Relaxed structures from a DFT study of Nb at the Σ13 (510)[001] symmetric tilt grain boundary in bcc Mo

They can include metastable forms and reference structures, such as a clean host or a free molecule. Learned potentials proposed many of the starting structures, and made any amorphous part.

A periodic cell (Mo125Nb), relaxed in r2SCAN with the first 18 atoms held:
126
Lattice="4.7262 8.0329 0 -4.7262 8.0329 0 0 0 26.3832" pbc="T T T"
Mo -3.151 6.823 0
Mo 0 6.823 0
Mo 3.151 6.823 0
Mo -3.151 9.971 0
Mo 0 9.97 0
Mo 3.151 9.97 0
Mo 0 3.778 1.269
Mo -1.575 11.81 1.269
Mo 1.575 11.81 1.269
Mo 0 0.577 1.606
Mo -1.575 8.61 1.606
Mo 1.575 8.61 1.606
Mo 0 0.577 24.777
Mo -1.575 8.61 24.777
Mo 1.575 8.61 24.777
Mo 0 3.778 25.114
Mo -1.575 11.81 25.114
Mo 1.575 11.81 25.114
Mo -1.577 5.63 2.19
Mo 1.575 5.63 2.191
Mo -0.001 13.663 2.19
Mo -3.152 10.493 2.973
Mo -0.001 10.493 2.975
Mo 3.149 10.493 2.974
Mo -3.152 7.409 3.451
Mo -0.001 7.409 3.451
Mo 3.15 7.409 3.451
Mo -0.002 4.347 4.167
Mo -1.577 12.38 4.168
Mo 1.573 12.38 4.167
Mo -0.002 1.223 4.735
Mo -1.577 9.257 4.735
Mo 1.574 9.257 4.736
Mo -1.578 6.182 5.325
Mo 1.573 6.181 5.326
Mo -0.003 14.214 5.325
Mo -1.579 3.085 5.986
Mo 1.571 3.084 5.983
Mo -0.004 11.118 5.986
Mo -3.155 8.033 6.589
Mo -0.004 8.033 6.589
Mo 3.147 8.033 6.589
Mo -0.004 4.949 7.197
Mo -1.579 12.982 7.197
Mo 1.571 12.982 7.197
Mo -0.006 1.85 7.847
Mo -1.581 9.883 7.846
Mo 1.57 9.884 7.854
Mo -1.58 6.807 8.443
Mo 1.571 6.809 8.447
Mo -0.005 14.84 8.443
Mo -1.581 3.687 9.018
Mo 1.569 3.688 9.008
Mo -0.006 11.72 9.018
Mo -3.156 8.655 9.732
Mo -0.004 8.656 9.725
Mo 3.144 8.656 9.726
Mo -3.158 5.569 10.212
Mo -0.009 5.58 10.213
Mo 3.145 5.58 10.212
Mo -0.02 2.415 10.957
Mo -1.575 10.448 10.955
Mo 1.565 10.434 10.99
Mo -1.567 7.447 11.571
Mo 1.573 7.458 11.584
Mo -0.013 15.479 11.571
Mo -1.592 4.249 11.928
Mo 1.562 4.252 11.914
Mo -0.013 12.281 11.928
Mo -3.149 6.103 13.192
Mo 0.005 6.09 13.192
Mo 3.15 6.09 13.192
Mo 0.008 9.246 13.192
Mo 3.143 9.245 13.191
Nb -3.151 9.3 13.192
Mo -1.56 4.249 14.456
Mo 1.591 4.252 14.471
Mo 0.018 12.283 14.456
Mo -1.556 7.446 14.813
Mo 1.584 7.457 14.8
Mo -0.003 15.479 14.813
Mo 0.002 2.414 15.428
Mo -1.553 10.448 15.426
Mo 1.588 10.434 15.393
Mo -3.141 5.569 16.172
Mo 0.007 5.579 16.172
Mo 3.162 5.579 16.172
Mo -3.143 8.654 16.651
Mo 0.009 8.655 16.658
Mo 3.157 8.655 16.658
Mo -1.567 3.687 17.366
Mo 1.583 3.688 17.377
Mo 0.007 11.719 17.366
Mo -1.569 6.809 17.942
Mo 1.582 6.811 17.938
Mo 0.006 14.842 17.942
Mo 0.006 1.85 18.537
Mo -1.569 9.883 18.537
Mo 1.581 9.885 18.529
Mo 0.005 4.949 19.186
Mo -1.569 12.982 19.186
Mo 1.581 12.982 19.186
Mo -3.145 8.033 19.794
Mo 0.006 8.033 19.794
Mo 3.157 8.033 19.794
Mo -1.569 3.085 20.399
Mo 1.581 3.084 20.402
Mo 0.006 11.118 20.399
Mo -1.57 6.181 21.059
Mo 1.581 6.181 21.058
Mo 0.006 14.214 21.059
Mo 0.005 1.222 21.648
Mo -1.571 9.255 21.648
Mo 1.58 9.255 21.646
Mo 0.004 4.347 22.216
Mo -1.571 12.38 22.216
Mo 1.579 12.38 22.216
Mo -3.148 7.41 22.933
Mo 0.003 7.41 22.933
Mo 3.154 7.41 22.933
Mo -3.148 10.493 23.41
Mo 0.003 10.493 23.409
Mo 3.154 10.493 23.409
Mo -1.574 5.63 24.194
Mo 1.577 5.63 24.193
Mo 0.001 13.663 24.193

A periodic cell (Mo125Nb), relaxed in r2SCAN with the first 18 atoms held:
126
Lattice="4.7262 8.0329 0 -4.7262 8.0329 0 0 0 26.3832" pbc="T T T"
Mo -3.151 6.823 0
Mo 0 6.823 0
Mo 3.151 6.823 0
Mo -3.151 9.971 0
Mo 0 9.97 0
Mo 3.151 9.97 0
Mo 0 3.778 1.269
Mo -1.575 11.81 1.269
Mo 1.575 11.81 1.269
Mo 0 0.577 1.606
Mo -1.575 8.61 1.606
Mo 1.575 8.61 1.606
Mo 0 0.577 24.777
Mo -1.575 8.61 24.777
Mo 1.575 8.61 24.777
Mo 0 3.778 25.114
Mo -1.575 11.81 25.114
Mo 1.575 11.81 25.114
Mo -1.576 5.631 2.192
Mo 1.575 5.63 2.192
Mo -0.001 13.664 2.19
Mo -3.152 10.494 2.975
Mo 0 10.494 2.976
Mo 3.15 10.494 2.975
Mo -3.151 7.41 3.454
Mo -0.001 7.41 3.454
Mo 3.15 7.41 3.454
Mo -0.001 4.349 4.169
Mo -1.577 12.381 4.17
Mo 1.575 12.382 4.17
Mo -0.001 1.227 4.738
Mo -1.576 9.259 4.738
Mo 1.574 9.259 4.738
Mo -1.577 6.185 5.33
Mo 1.573 6.185 5.33
Mo -0.002 14.218 5.326
Mo -1.578 3.088 5.986
Mo 1.573 3.088 5.986
Mo -0.003 11.122 5.988
Mo -3.153 8.035 6.592
Mo -0.003 8.038 6.594
Mo 3.148 8.036 6.592
Mo -0.002 4.953 7.199
Mo -1.579 12.984 7.2
Mo 1.574 12.983 7.2
Mo -0.004 1.857 7.861
Mo -1.579 9.889 7.857
Mo 1.571 9.889 7.857
Mo -0.003 14.845 8.446
Mo -1.579 6.818 8.45
Mo 1.572 6.818 8.451
Mo -1.583 3.697 9.016
Mo 1.575 3.697 9.016
Mo -0.004 11.724 9.016
Mo -3.148 8.653 9.731
Mo -0.003 8.661 9.735
Mo 3.141 8.653 9.731
Mo -3.158 5.578 10.21
Mo -0.005 5.578 10.218
Mo 3.149 5.578 10.209
Nb -0.007 2.405 11.048
Mo -1.579 10.44 10.994
Mo 1.565 10.44 10.994
Mo -1.575 7.464 11.591
Mo 1.575 7.465 11.592
Mo 0 15.471 11.588
Mo -1.626 4.296 11.935
Mo 1.605 4.297 11.934
Mo -0.01 12.281 11.919
Mo -3.151 6.085 13.195
Mo 0.002 6.101 13.196
Mo 3.155 6.084 13.195
Mo -3.131 9.21 13.231
Mo 3.13 9.208 13.234
Mo 0 9.252 13.188
Mo -1.552 4.244 14.464
Mo 1.578 4.244 14.466
Mo 0.013 12.275 14.458
Mo -1.569 7.451 14.803
Mo 1.583 7.451 14.803
Mo 0.007 15.473 14.809
Mo 0.01 2.384 15.385
Mo -1.566 10.431 15.393
Mo 1.586 10.43 15.392
Mo -3.144 5.564 16.17
Mo 0.007 5.566 16.173
Mo 3.158 5.564 16.171
Mo -3.145 8.649 16.653
Mo 3.157 8.649 16.654
Mo 0.006 8.65 16.652
Mo -1.568 3.681 17.365
Mo 1.581 3.681 17.365
Mo 0.006 11.713 17.366
Mo -1.57 6.804 17.936
Mo 1.58 6.804 17.936
Mo 0.005 14.836 17.937
Mo 0.005 1.847 18.523
Mo -1.571 9.88 18.526
Mo 1.581 9.879 18.526
Mo 0.005 4.943 19.184
Mo -1.571 12.976 19.184
Mo 1.58 12.976 19.184
Mo -3.146 8.028 19.791
Mo 0.005 8.028 19.791
Mo 3.155 8.028 19.791
Mo -1.571 3.08 20.395
Mo 1.581 3.081 20.396
Mo 0.005 11.113 20.397
Mo -1.57 6.177 21.056
Mo 1.58 6.178 21.056
Mo 0.005 14.21 21.056
Mo 0.004 1.219 21.643
Mo -1.572 9.252 21.645
Mo 1.579 9.252 21.645
Mo 0.003 4.344 22.214
Mo -1.572 12.377 22.214
Mo 1.579 12.377 22.214
Mo -3.148 7.408 22.93
Mo 0.003 7.408 22.931
Mo 3.153 7.408 22.931
Mo -3.148 10.491 23.408
Mo 0.003 10.491 23.408
Mo 3.153 10.492 23.408
Mo -1.575 5.63 24.192
Mo 1.577 5.629 24.192
Mo 0.001 13.662 24.191

A periodic cell (Mo125Nb), relaxed in r2SCAN with the first 18 atoms held:
126
Lattice="4.7262 8.0329 0 -4.7262 8.0329 0 0 0 26.3832" pbc="T T T"
Mo -3.151 6.823 0
Mo 0 6.823 0
Mo 3.151 6.823 0
Mo -3.151 9.971 0
Mo 0 9.97 0
Mo 3.151 9.97 0
Mo 0 3.778 1.269
Mo -1.575 11.81 1.269
Mo 1.575 11.81 1.269
Mo 0 0.577 1.606
Mo -1.575 8.61 1.606
Mo 1.575 8.61 1.606
Mo 0 0.577 24.777
Mo -1.575 8.61 24.777
Mo 1.575 8.61 24.777
Mo 0 3.778 25.114
Mo -1.575 11.81 25.114
Mo 1.575 11.81 25.114
Mo -1.577 5.63 2.191
Mo 1.575 5.63 2.19
Mo -0.001 13.663 2.191
Mo -3.152 10.493 2.974
Mo -0.001 10.492 2.976
Mo 3.15 10.493 2.975
Mo -3.151 7.409 3.452
Mo 0 7.409 3.452
Mo 3.15 7.409 3.451
Mo -0.002 4.346 4.167
Mo -1.577 12.379 4.167
Mo 1.574 12.38 4.169
Mo -0.001 1.224 4.738
Mo -1.576 9.257 4.739
Mo 1.574 9.257 4.735
Mo -1.577 6.182 5.327
Mo 1.574 6.182 5.324
Mo -0.002 14.215 5.326
Mo -1.578 3.086 5.988
Mo 1.572 3.087 5.986
Mo -0.004 11.119 5.988
Mo -3.154 8.034 6.592
Mo -0.003 8.033 6.588
Mo 3.148 8.033 6.588
Mo -0.003 4.947 7.194
Mo -1.579 12.98 7.194
Mo 1.572 12.983 7.199
Mo 1.571 9.886 7.849
Mo -0.004 1.852 7.86
Mo -1.58 9.885 7.86
Mo -1.581 6.809 8.446
Mo 1.572 6.806 8.444
Mo -0.002 14.842 8.446
Mo -1.578 3.697 9.019
Mo 1.571 3.686 9.019
Mo -0.007 11.73 9.019
Mo -3.155 8.657 9.734
Mo -0.016 8.666 9.713
Mo 3.158 8.667 9.713
Mo -3.156 5.574 10.216
Mo -0.014 5.564 10.206
Mo 3.153 5.564 10.206
Mo -0.006 2.4 10.998
Mo -1.586 10.433 10.998
Mo 1.567 10.452 10.975
Mo -1.581 7.452 11.586
Nb 1.575 7.48 11.592
Mo 0.003 15.485 11.587
Mo -1.587 4.242 11.93
Mo 1.564 4.255 11.924
Mo -0.014 12.276 11.929
Mo -3.149 6.095 13.192
Mo -0.01 6.077 13.205
Mo 3.164 6.078 13.206
Mo -3.15 9.246 13.187
Mo -0.016 9.26 13.255
Mo 3.167 9.26 13.256
Mo -1.565 4.262 14.469
Mo 1.589 4.25 14.461
Mo 0.019 12.294 14.468
Mo 1.583 7.448 14.813
Mo -1.569 7.455 14.805
Mo 0.01 15.488 14.805
Mo 0.009 2.404 15.388
Mo -1.563 10.437 15.389
Mo 1.586 10.437 15.395
Mo -3.143 5.575 16.176
Mo 0.009 5.57 16.179
Mo 3.158 5.57 16.179
Mo -3.144 8.656 16.651
Mo 0.007 8.654 16.655
Mo 3.158 8.654 16.655
Mo -1.569 3.686 17.37
Mo 1.582 3.685 17.368
Mo 0.007 11.719 17.37
Mo -1.569 6.81 17.939
Mo 1.581 6.809 17.941
Mo 0.005 14.843 17.939
Mo 0.005 1.851 18.526
Mo -1.57 9.883 18.527
Mo 1.581 9.883 18.528
Mo 0.005 4.947 19.188
Mo -1.57 12.98 19.187
Mo 1.581 12.98 19.187
Mo -3.146 8.033 19.792
Mo 0.005 8.032 19.793
Mo 3.156 8.032 19.793
Mo -1.57 3.084 20.398
Mo 1.581 3.084 20.399
Mo 0.005 11.117 20.398
Mo -1.57 6.18 21.058
Mo 1.58 6.18 21.058
Mo 0.005 14.213 21.058
Mo 0.004 1.222 21.645
Mo -1.571 9.255 21.645
Mo 1.579 9.255 21.645
Mo 0.004 4.346 22.215
Mo -1.572 12.379 22.215
Mo 1.579 12.379 22.215
Mo -3.148 7.41 22.932
Mo 0.003 7.409 22.931
Mo 3.153 7.409 22.932
Mo -3.148 10.492 23.409
Mo 0.003 10.492 23.408
Mo 3.154 10.492 23.409
Mo -1.574 5.63 24.193
Mo 1.577 5.63 24.192
Mo 0.001 13.663 24.193

A periodic cell (Mo125Nb), relaxed in r2SCAN with the first 18 atoms held:
126
Lattice="4.7262 8.0329 0 -4.7262 8.0329 0 0 0 26.3832" pbc="T T T"
Mo -3.151 6.823 0
Mo 0 6.823 0
Mo 3.151 6.823 0
Mo -3.151 9.971 0
Mo 0 9.97 0
Mo 3.151 9.97 0
Mo 0 3.778 1.269
Mo -1.575 11.81 1.269
Mo 1.575 11.81 1.269
Mo 0 0.577 1.606
Mo -1.575 8.61 1.606
Mo 1.575 8.61 1.606
Mo 0 0.577 24.777
Mo -1.575 8.61 24.777
Mo 1.575 8.61 24.777
Mo 0 3.778 25.114
Mo -1.575 11.81 25.114
Mo 1.575 11.81 25.114
Mo -1.576 5.63 2.192
Mo 1.575 5.63 2.193
Mo -0.001 13.663 2.192
Mo -3.152 10.492 2.974
Mo -0.001 10.493 2.977
Mo 3.15 10.493 2.977
Mo -3.152 7.409 3.45
Mo -0.001 7.409 3.453
Mo 3.15 7.409 3.453
Mo -0.001 4.348 4.17
Mo -1.577 12.38 4.17
Mo 1.574 12.381 4.168
Mo -0.001 1.224 4.737
Mo -1.577 9.257 4.737
Mo 1.574 9.258 4.74
Mo -1.578 6.181 5.326
Mo 1.573 6.183 5.33
Mo -0.002 14.214 5.326
Mo -1.578 3.084 5.991
Mo 1.572 3.086 5.986
Mo -0.004 11.117 5.991
Mo -3.154 8.03 6.589
Mo -0.001 8.034 6.593
Mo 3.146 8.034 6.593
Mo -0.004 4.955 7.2
Mo -1.577 12.988 7.2
Mo 1.572 12.977 7.199
Mo -0.013 1.86 7.851
Mo -1.571 9.893 7.851
Mo 1.571 9.884 7.861
Mo -1.571 6.799 8.443
Mo -0.013 14.832 8.443
Mo 1.571 6.812 8.451
Mo -1.581 3.685 9.023
Mo 1.57 3.696 9.02
Mo -0.004 11.718 9.023
Mo -0.001 8.656 9.741
Mo 3.142 8.657 9.741
Nb -3.156 8.662 9.753
Mo -3.157 5.562 10.216
Mo -0.005 5.57 10.218
Mo 3.143 5.571 10.217
Mo -0.024 2.416 11.018
Mo -1.569 10.449 11.017
Mo 1.567 10.433 11.001
Mo -1.561 7.44 11.599
Mo 1.575 7.455 11.589
Mo -0.016 15.472 11.6
Mo -1.593 4.253 11.932
Mo 1.562 4.262 11.93
Mo -0.009 12.286 11.931
Mo -3.149 6.097 13.201
Mo 0.003 6.098 13.197
Mo 3.152 6.098 13.198
Mo -3.151 9.249 13.184
Mo 0.002 9.246 13.203
Mo 3.149 9.246 13.202
Mo 1.59 4.247 14.464
Mo -1.56 4.253 14.465
Mo 0.016 12.286 14.465
Mo -1.568 7.455 14.807
Mo 1.583 7.456 14.804
Mo 0.008 15.488 14.807
Mo 0.011 2.401 15.389
Mo -1.563 10.434 15.39
Mo 1.587 10.435 15.39
Mo -3.142 5.572 16.174
Mo 0.009 5.572 16.172
Mo 3.16 5.571 16.171
Mo -3.144 8.655 16.651
Mo 0.007 8.655 16.652
Mo 3.158 8.655 16.652
Mo -1.568 3.685 17.367
Mo 1.583 3.685 17.366
Mo 0.008 11.718 17.367
Mo -1.569 6.81 17.937
Mo 1.582 6.809 17.936
Mo 0.006 14.843 17.937
Mo 0.006 1.851 18.525
Mo -1.569 9.884 18.525
Mo 1.581 9.884 18.525
Mo 0.006 4.948 19.184
Mo -1.57 12.981 19.184
Mo 1.581 12.981 19.185
Mo -3.145 8.032 19.791
Mo 0.006 8.032 19.791
Mo 3.156 8.032 19.791
Mo -1.569 3.084 20.396
Mo 1.581 3.084 20.396
Mo 0.006 11.117 20.396
Mo -1.57 6.181 21.056
Mo 1.581 6.181 21.056
Mo 0.005 14.214 21.056
Mo 0.004 1.222 21.644
Mo -1.571 9.255 21.644
Mo 1.58 9.255 21.644
Mo 0.004 4.347 22.214
Mo -1.571 12.38 22.214
Mo 1.579 12.38 22.215
Mo -3.148 7.41 22.931
Mo 0.003 7.41 22.93
Mo 3.154 7.41 22.93
Mo -3.148 10.493 23.408
Mo 0.003 10.493 23.408
Mo 3.154 10.493 23.408
Mo -1.574 5.63 24.192
Mo 1.577 5.63 24.192
Mo 0.001 13.663 24.192

A periodic cell (Mo125Nb), relaxed in r2SCAN with the first 18 atoms held:
126
Lattice="4.7262 8.0329 0 -4.7262 8.0329 0 0 0 26.3832" pbc="T T T"
Mo -3.151 6.823 0
Mo 0 6.823 0
Mo 3.151 6.823 0
Mo -3.151 9.971 0
Mo 0 9.97 0
Mo 3.151 9.97 0
Mo 0 3.778 1.269
Mo -1.575 11.81 1.269
Mo 1.575 11.81 1.269
Mo 0 0.577 1.606
Mo -1.575 8.61 1.606
Mo 1.575 8.61 1.606
Mo 0 0.577 24.777
Mo -1.575 8.61 24.777
Mo 1.575 8.61 24.777
Mo 0 3.778 25.114
Mo -1.575 11.81 25.114
Mo 1.575 11.81 25.114
Mo -1.576 5.629 2.193
Mo 1.575 5.629 2.191
Mo -0.001 13.661 2.194
Mo -3.151 10.49 2.976
Mo -0.001 10.488 2.975
Mo 3.15 10.488 2.974
Mo -3.151 7.405 3.449
Mo 0 7.404 3.453
Mo 3.15 7.404 3.454
Mo -0.001 4.34 4.169
Mo -1.577 12.373 4.169
Mo 1.574 12.374 4.169
Mo -0.001 1.216 4.737
Mo -1.577 9.249 4.737
Mo 1.574 9.249 4.739
Mo -1.576 6.173 5.332
Mo 1.573 6.172 5.327
Mo -0.003 14.206 5.332
Mo -1.578 3.075 5.986
Mo 1.572 3.078 5.992
Mo -0.003 11.107 5.986
Mo -3.153 8.024 6.589
Mo -0.002 8.021 6.593
Mo 3.147 8.021 6.593
Mo -0.002 4.937 7.199
Mo -1.579 12.97 7.199
Mo 1.573 12.972 7.2
Mo -0.004 1.837 7.849
Mo -1.579 9.87 7.85
Mo 1.571 9.873 7.857
Mo 1.571 6.791 8.447
Mo -1.577 6.793 8.454
Mo -0.006 14.826 8.455
Mo -1.582 3.677 9.011
Mo 1.571 3.676 9.039
Mo -0.003 11.71 9.011
Mo -3.155 8.637 9.726
Mo -0.003 8.644 9.729
Mo 3.144 8.644 9.729
Mo -3.157 5.559 10.213
Mo -0.011 5.56 10.218
Mo 3.15 5.561 10.217
Mo -0.033 2.362 10.955
Mo -1.56 10.396 10.957
Mo 1.567 10.412 10.991
Mo -1.581 7.445 11.586
Mo 1.575 7.431 11.58
Mo 0.004 15.479 11.587
Mo -1.601 4.236 11.916
Mo 0 12.27 11.915
Nb 1.56 4.157 12.014
Mo -3.148 6.088 13.193
Mo -0.004 6.111 13.199
Mo 3.159 6.109 13.199
Mo -3.149 9.227 13.243
Mo 0 9.257 13.199
Mo 3.153 9.257 13.2
Mo -1.539 4.259 14.45
Mo 1.591 4.31 14.546
Mo -0.005 12.291 14.45
Mo -1.568 7.455 14.803
Mo 1.584 7.481 14.801
Mo 0.008 15.487 14.803
Mo 0.015 2.403 15.38
Mo -1.567 10.436 15.381
Mo 1.587 10.455 15.387
Mo -3.142 5.577 16.168
Mo -0.002 5.596 16.186
Mo 3.17 5.596 16.187
Mo 0.007 8.669 16.649
Mo 3.159 8.669 16.649
Mo -3.144 8.665 16.653
Mo -1.568 3.695 17.362
Mo 1.583 3.698 17.38
Mo 0.007 11.727 17.363
Mo -1.571 6.82 17.939
Mo 1.582 6.825 17.941
Mo 0.008 14.853 17.939
Mo 0.006 1.86 18.523
Mo -1.57 9.893 18.523
Mo 1.581 9.893 18.524
Mo 0.004 4.956 19.188
Mo -1.57 12.989 19.188
Mo 1.581 12.988 19.184
Mo -3.145 8.04 19.793
Mo 0.005 8.041 19.793
Mo 3.156 8.041 19.793
Mo -1.57 3.091 20.396
Mo 1.581 3.09 20.399
Mo 0.006 11.124 20.396
Mo -1.571 6.187 21.058
Mo 1.581 6.188 21.056
Mo 0.006 14.22 21.058
Mo 0.004 1.228 21.644
Mo -1.571 9.261 21.643
Mo 1.58 9.261 21.645
Mo 0.004 4.351 22.215
Mo -1.572 12.384 22.215
Mo 1.579 12.384 22.214
Mo -3.148 7.413 22.93
Mo 0.003 7.413 22.932
Mo 3.154 7.413 22.932
Mo -3.148 10.495 23.408
Mo 0.003 10.496 23.408
Mo 3.153 10.496 23.408
Mo -1.574 5.631 24.193
Mo 1.577 5.632 24.192
Mo 0.002 13.664 24.193

A periodic cell (Mo125Nb), relaxed in r2SCAN with the first 18 atoms held:
126
Lattice="4.7262 8.0329 0 -4.7262 8.0329 0 0 0 26.3832" pbc="T T T"
Mo -3.151 6.823 0
Mo 0 6.823 0
Mo 3.151 6.823 0
Mo -3.151 9.971 0
Mo 0 9.97 0
Mo 3.151 9.97 0
Mo 0 3.778 1.269
Mo -1.575 11.81 1.269
Mo 1.575 11.81 1.269
Mo 0 0.577 1.606
Mo -1.575 8.61 1.606
Mo 1.575 8.61 1.606
Mo 0 0.577 24.777
Mo -1.575 8.61 24.777
Mo 1.575 8.61 24.777
Mo 0 3.778 25.114
Mo -1.575 11.81 25.114
Mo 1.575 11.81 25.114
Mo -1.576 5.63 2.192
Mo 1.575 5.63 2.192
Mo -0.001 13.663 2.193
Mo -3.151 10.492 2.975
Mo -0.001 10.492 2.976
Mo 3.15 10.492 2.975
Mo -3.151 7.409 3.454
Mo -0.001 7.408 3.451
Mo 3.15 7.409 3.454
Mo -0.001 4.346 4.165
Mo -1.577 12.379 4.168
Mo 1.574 12.379 4.169
Mo -0.001 1.225 4.737
Mo -1.576 9.257 4.741
Mo 1.574 9.257 4.741
Mo -1.577 6.181 5.326
Mo 1.573 6.181 5.326
Mo -0.002 14.215 5.331
Mo -1.578 3.084 5.985
Mo 1.572 3.084 5.985
Mo -0.003 11.118 5.99
Mo -3.154 8.032 6.597
Mo -0.003 8.032 6.59
Mo 3.148 8.032 6.597
Mo -0.003 4.944 7.19
Mo -1.577 12.982 7.198
Mo 1.571 12.982 7.198
Mo -0.004 1.846 7.859
Mo -1.581 9.889 7.862
Mo 1.572 9.889 7.862
Mo -1.589 6.817 8.439
Mo 1.581 6.818 8.44
Mo -0.004 14.841 8.453
Mo -1.591 3.674 9.013
Mo 1.581 3.674 9.013
Mo -0.005 11.724 9.02
Mo -3.157 8.655 9.739
Mo -0.005 8.665 9.738
Mo 3.148 8.655 9.739
Mo -3.162 5.568 10.219
Nb -0.006 5.57 10.218
Mo 3.15 5.569 10.219
Mo -0.009 2.399 10.998
Mo -1.583 10.436 10.996
Mo 1.566 10.435 10.996
Mo -1.585 7.466 11.601
Mo 1.583 7.465 11.601
Mo -0.001 15.486 11.59
Mo -1.597 4.236 11.946
Mo 1.571 4.236 11.947
Mo -0.013 12.283 11.93
Mo -3.15 6.094 13.198
Mo 0.002 6.1 13.206
Mo 3.154 6.094 13.198
Mo -3.148 9.24 13.197
Mo 3.148 9.24 13.197
Mo 0 9.254 13.204
Mo -1.562 4.254 14.472
Mo 1.592 4.254 14.473
Mo 0.014 12.285 14.464
Mo -1.569 7.452 14.809
Mo 1.584 7.452 14.809
Mo 0.007 15.486 14.803
Mo 0.011 2.399 15.392
Mo -1.563 10.431 15.39
Mo 1.585 10.432 15.39
Mo -3.143 5.571 16.175
Mo 0.008 5.57 16.178
Mo 3.16 5.571 16.175
Mo -3.144 8.654 16.651
Mo 0.007 8.652 16.654
Mo 3.157 8.653 16.651
Mo -1.568 3.684 17.368
Mo 1.582 3.684 17.369
Mo 0.007 11.716 17.367
Mo -1.57 6.809 17.939
Mo 1.582 6.809 17.939
Mo 0.006 14.841 17.938
Mo 0.005 1.85 18.526
Mo -1.57 9.883 18.526
Mo 1.581 9.883 18.526
Mo 0.005 4.947 19.187
Mo -1.57 12.979 19.186
Mo 1.58 12.979 19.186
Mo -3.146 8.031 19.792
Mo 0.005 8.031 19.792
Mo 3.156 8.031 19.792
Mo -1.57 3.083 20.397
Mo 1.581 3.083 20.397
Mo 0.005 11.116 20.397
Mo -1.57 6.18 21.057
Mo 1.581 6.18 21.057
Mo 0.005 14.213 21.057
Mo 0.004 1.221 21.645
Mo -1.571 9.254 21.645
Mo 1.58 9.254 21.645
Mo 0.004 4.346 22.215
Mo -1.572 12.379 22.215
Mo 1.579 12.379 22.215
Mo -3.148 7.409 22.931
Mo 0.003 7.409 22.931
Mo 3.154 7.409 22.931
Mo -3.148 10.492 23.408
Mo 0.003 10.492 23.408
Mo 3.154 10.492 23.408
Mo -1.574 5.63 24.193
Mo 1.577 5.63 24.193
Mo 0.001 13.663 24.192

A periodic cell (Mo125Nb), relaxed in r2SCAN with the first 18 atoms held:
126
Lattice="4.7262 8.0329 0 -4.7262 8.0329 0 0 0 26.3832" pbc="T T T"
Mo -3.151 6.823 0
Mo 0 6.823 0
Mo 3.151 6.823 0
Mo -3.151 9.971 0
Mo 0 9.97 0
Mo 3.151 9.97 0
Mo 0 3.778 1.269
Mo -1.575 11.81 1.269
Mo 1.575 11.81 1.269
Mo 0 0.577 1.606
Mo -1.575 8.61 1.606
Mo 1.575 8.61 1.606
Mo 0 0.577 24.777
Mo -1.575 8.61 24.777
Mo 1.575 8.61 24.777
Mo 0 3.778 25.114
Mo -1.575 11.81 25.114
Mo 1.575 11.81 25.114
Mo -1.576 5.63 2.192
Mo 1.575 5.63 2.192
Mo 0 13.663 2.192
Mo -3.151 10.493 2.976
Mo -0.001 10.493 2.976
Mo 3.15 10.493 2.976
Mo -3.151 7.409 3.453
Mo 0 7.409 3.453
Mo 3.15 7.409 3.453
Mo -0.001 4.347 4.168
Mo -1.577 12.38 4.168
Mo 1.574 12.38 4.168
Mo -0.001 1.224 4.738
Mo -1.576 9.258 4.738
Mo 1.575 9.258 4.738
Mo -1.577 6.182 5.328
Mo 1.574 6.182 5.328
Mo -0.002 14.215 5.328
Mo -1.578 3.085 5.988
Mo 1.573 3.085 5.988
Mo -0.003 11.118 5.988
Mo -3.153 8.034 6.594
Mo -0.002 8.033 6.591
Mo 3.148 8.034 6.594
Mo -0.003 4.949 7.195
Mo -1.578 12.982 7.198
Mo 1.573 12.982 7.198
Mo -0.004 1.854 7.856
Mo -1.579 9.885 7.858
Mo 1.571 9.885 7.857
Mo -1.578 6.808 8.446
Mo 1.572 6.809 8.446
Mo -0.004 14.844 8.449
Mo -1.579 3.688 9.019
Mo 1.571 3.688 9.018
Mo -0.004 11.722 9.018
Mo -3.154 8.658 9.736
Mo -0.004 8.655 9.727
Mo 3.147 8.658 9.736
Mo -3.158 5.574 10.211
Mo -0.005 5.567 10.205
Mo 3.148 5.574 10.211
Mo -0.007 2.401 10.998
Mo -1.58 10.441 10.989
Mo 1.566 10.442 10.988
Mo -1.591 7.467 11.564
Mo 1.59 7.468 11.564
Mo 0 15.49 11.584
Mo -1.602 4.241 11.925
Mo 1.582 4.241 11.924
Mo -0.011 12.288 11.923
Mo -3.154 6.099 13.192
Nb 0.002 6.102 13.192
Mo 3.158 6.099 13.192
Mo -3.151 9.253 13.191
Mo 0 9.268 13.19
Mo 3.15 9.253 13.191
Mo -1.58 4.242 14.461
Mo 1.604 4.242 14.46
Mo 0.012 12.287 14.461
Mo -1.584 7.467 14.82
Mo 1.597 7.467 14.82
Mo 0.007 15.49 14.8
Mo 0.009 2.401 15.385
Mo -1.564 10.441 15.395
Mo 1.583 10.441 15.395
Mo -3.146 5.573 16.173
Mo 0.007 5.566 16.179
Mo 3.16 5.573 16.173
Mo -3.145 8.657 16.647
Mo 3.156 8.656 16.648
Mo 0.006 8.654 16.657
Mo -1.569 3.687 17.366
Mo 1.581 3.687 17.366
Mo 0.006 11.721 17.367
Mo -1.57 6.81 17.939
Mo 1.58 6.81 17.939
Mo 0.005 14.845 17.935
Mo 0.004 1.855 18.527
Mo -1.571 9.885 18.526
Mo 1.58 9.885 18.526
Mo 0.004 4.949 19.188
Mo -1.571 12.982 19.185
Mo 1.58 12.982 19.185
Mo -3.146 8.034 19.79
Mo 0.004 8.033 19.793
Mo 3.155 8.034 19.79
Mo -1.571 3.085 20.396
Mo 1.58 3.085 20.396
Mo 0.005 11.117 20.397
Mo -1.571 6.181 21.056
Mo 1.58 6.181 21.056
Mo 0.005 14.215 21.056
Mo 0.004 1.223 21.645
Mo -1.572 9.256 21.645
Mo 1.579 9.256 21.645
Mo 0.003 4.347 22.215
Mo -1.572 12.38 22.215
Mo 1.578 12.38 22.214
Mo -3.148 7.411 22.931
Mo 0.003 7.41 22.931
Mo 3.153 7.41 22.931
Mo -3.148 10.493 23.408
Mo 0.002 10.493 23.408
Mo 3.153 10.493 23.408
Mo -1.574 5.63 24.192
Mo 1.577 5.63 24.192
Mo 0.001 13.663 24.192
